Relaxed structures: P-3m1 MgBr2(0001) on P63/mmc Al5C3N(0001)

3 cells of MgBr2(0001) on 4 of Al5C3N(0001), with [01-10] along [11-20]; the film is strained by +0.3% and +0.3% in the plane and +0.3% along its normal. The learned potential PET-MAD placed the film on the substrate, for up to three pairs of terminations. DFT then relaxed up to 6 Å on each side of the interface, with the rest of the substrate held and the rest of the film rigid, and the same atoms of each slab alone.

The interface (40 Al, 18 Br, 24 C, 9 Mg and 8 N atoms), relaxed in r2SCAN+rVV10:
99
Lattice="6.6445 0 0 -3.3223 5.7543 0 0 0 51.2" pbc="T T F"
Al 1.66 2.876 6.806
Al 4.983 2.876 6.806
Al -0.001 5.753 6.806
Al 3.322 5.753 6.806
C 0 1.917 7.05
C 3.322 1.917 7.05
C -1.662 4.794 7.05
C 1.661 4.794 7.05
Al 0.003 1.916 8.991
Al 3.326 1.916 8.991
Al -1.658 4.793 8.991
Al 1.665 4.793 8.991
C -1.66 2.875 9.998
C 1.662 2.875 9.998
C -3.322 5.753 9.998
C 0.001 5.753 9.998
Al 1.661 0.958 10.983
Al 4.984 0.958 10.983
Al 0 3.835 10.983
Al 3.323 3.835 10.983
C 1.661 0.959 12.897
C 4.983 0.959 12.897
C 0 3.836 12.897
C 3.322 3.836 12.897
Al 0 0 13.188
Al 3.322 0 13.188
Al -1.661 2.877 13.188
Al 1.661 2.877 13.188
N 0 0 15.179
N 3.322 0 15.179
Al 1.661 0.959 15.179
Al 4.983 0.959 15.179
N -1.661 2.877 15.179
N 1.661 2.877 15.179
Al 0 3.836 15.179
Al 3.322 3.836 15.179
Al 0 0 17.169
Al 3.322 0 17.169
Al -1.661 2.877 17.169
Al 1.661 2.877 17.169
C 1.661 0.959 17.461
C 4.983 0.959 17.461
C 0 3.836 17.461
C 3.322 3.836 17.461
Al 1.661 0.959 19.377
Al 4.983 0.959 19.377
Al 0 3.836 19.377
Al 3.322 3.836 19.377
C 0 0 20.368
C 3.322 0 20.368
C -1.661 2.877 20.368
C 1.661 2.877 20.368
Al 0 1.919 21.365
Al 3.322 1.918 21.365
Al -1.66 4.795 21.365
Al 1.661 4.795 21.365
C -0.001 1.92 23.277
C 3.321 1.918 23.277
C -1.659 4.794 23.277
C 1.662 4.796 23.277
Al 0.002 0.001 23.588
Al 3.323 0.002 23.591
Al 1.662 2.878 23.591
Al 4.981 2.876 23.591
Al 0 1.919 25.473
Al 3.321 1.918 25.491
Al -1.659 4.795 25.474
Al 1.662 4.796 25.474
N 0.003 0.001 25.6
N 1.66 2.879 25.614
N 4.982 2.876 25.614
N 0.001 5.754 25.614
Br 3.049 1.833 28.978
Br -0.276 3.755 28.979
Br 3.039 5.669 29.005
Mg 0.828 1.838 30.485
Mg 4.155 3.751 30.485
Mg 0.83 5.667 30.489
Br 5.257 1.838 31.979
Br 1.937 3.746 31.98
Br -1.383 5.673 31.976
Br 3.041 1.834 35.188
Br -0.282 3.752 35.188
Br 3.041 5.67 35.188
Mg 0.827 1.834 36.682
Mg 4.149 3.752 36.682
Mg 0.827 5.671 36.682
Br 5.256 1.833 38.177
Br 1.934 3.751 38.177
Br -1.388 5.67 38.177
Br 3.039 1.829 41.446
Br -0.283 3.747 41.446
Br 3.039 5.665 41.446
Mg 0.822 1.829 42.938
Mg 4.145 3.747 42.938
Mg 0.822 5.665 42.938
Br 5.254 1.829 44.44
Br 1.932 3.747 44.44
Br -1.39 5.665 44.44

The strained slab of P-3m1 MgBr2(0001) alone (18 Br and 9 Mg atoms), relaxed in r2SCAN+rVV10:
27
Lattice="6.6445 0 0 -3.3223 5.7543 0 0 0 28.8" pbc="T T F"
Br 3.044 1.834 6.67
Br -0.278 3.752 6.67
Br 3.045 5.668 6.672
Mg 0.827 1.837 8.17
Mg 4.152 3.753 8.171
Mg 0.827 5.673 8.169
Br 5.259 1.832 9.663
Br 1.938 3.753 9.659
Br -1.386 5.671 9.661
Br 3.04 1.834 12.879
Br -0.283 3.752 12.879
Br 3.04 5.67 12.879
Mg 0.826 1.834 14.373
Mg 4.148 3.752 14.373
Mg 0.826 5.67 14.373
Br 5.255 1.833 15.868
Br 1.933 3.751 15.868
Br -1.389 5.67 15.868
Br 3.038 1.828 19.136
Br -0.284 3.747 19.136
Br 3.038 5.665 19.136
Mg 0.821 1.829 20.629
Mg 4.144 3.747 20.629
Mg 0.821 5.665 20.629
Br 5.253 1.829 22.13
Br 1.931 3.747 22.13
Br -1.391 5.665 22.13

The interface (40 Al, 18 Br, 24 C, 9 Mg and 8 N atoms), relaxed in r2SCAN+rVV10:
99
Lattice="6.6445 0 0 -3.3223 5.7543 0 0 0 51.2" pbc="T T F"
N -1.659 2.874 6.796
N 1.663 2.874 6.796
N -3.32 5.751 6.796
N 0.002 5.751 6.796
Al 1.663 0.956 6.935
Al 4.985 0.956 6.935
Al 0.001 3.833 6.935
Al 3.324 3.833 6.935
Al 1.662 2.873 8.826
Al 4.985 2.873 8.826
Al 0.001 5.75 8.826
Al 3.324 5.75 8.826
C 1.663 0.955 9.147
C 4.985 0.955 9.147
C 0.002 3.832 9.147
C 3.324 3.832 9.147
Al 1.661 0.959 11.058
Al 4.984 0.959 11.058
Al 0 3.836 11.058
Al 3.322 3.836 11.058
C 0 0 12.048
C 3.322 0 12.048
C -1.661 2.877 12.048
C 1.661 2.877 12.048
Al 0 1.918 13.04
Al 3.322 1.918 13.04
Al -1.661 4.795 13.04
Al 1.661 4.795 13.04
C 0 1.918 14.955
C 3.322 1.918 14.955
C -1.661 4.795 14.955
C 1.661 4.795 14.955
Al 0 0 15.247
Al 3.322 0 15.247
Al -1.661 2.877 15.247
Al 1.661 2.877 15.247
N 0 0 17.238
N 3.322 0 17.238
Al 0 1.918 17.238
Al 3.322 1.918 17.238
N -1.661 2.877 17.238
N 1.661 2.877 17.238
Al -1.661 4.795 17.238
Al 1.661 4.795 17.238
Al 0 0 19.228
Al 3.322 0 19.228
Al -1.661 2.877 19.228
Al 1.661 2.877 19.228
C 0 1.918 19.52
C 3.322 1.918 19.52
C -1.661 4.795 19.52
C 1.661 4.795 19.52
Al 0.001 1.919 21.436
Al 3.322 1.918 21.436
Al -1.662 4.795 21.436
Al 1.66 4.795 21.436
C 0.001 -0.001 22.428
C 3.323 0 22.428
C -1.661 2.879 22.428
C 1.66 2.876 22.428
Al 1.663 0.958 23.431
Al 4.985 0.961 23.425
Al 0 3.837 23.432
Al 3.317 3.834 23.429
C 1.662 0.957 25.368
C 4.986 0.962 25.358
C -0.001 3.838 25.37
C 3.317 3.835 25.365
Al 3.326 0.002 25.594
Al 1.658 2.875 25.602
Al 4.981 2.879 25.589
Al 3.322 5.753 25.587
Br 4.431 0.498 28.994
Br 1.12 2.424 28.982
Br -2.201 4.345 28.986
Mg 2.228 0.501 30.486
Mg -1.1 2.429 30.481
Mg 2.222 4.338 30.481
Br 0.008 0.507 31.972
Br 3.332 2.424 31.98
Br 0.01 4.335 31.987
Br 4.437 0.507 35.306
Br 1.115 2.425 35.306
Br -2.207 4.343 35.306
Mg 2.223 0.508 36.8
Mg -1.099 2.426 36.8
Mg 2.223 4.344 36.8
Br 0.008 0.507 38.294
Br 3.33 2.425 38.294
Br 0.008 4.343 38.294
Br 4.435 0.502 41.563
Br 1.113 2.42 41.563
Br -2.209 4.338 41.563
Mg 2.219 0.503 43.056
Mg -1.104 2.421 43.056
Mg 2.219 4.339 43.056
Br 0.006 0.502 44.557
Br 3.328 2.421 44.557
Br 0.006 4.339 44.557
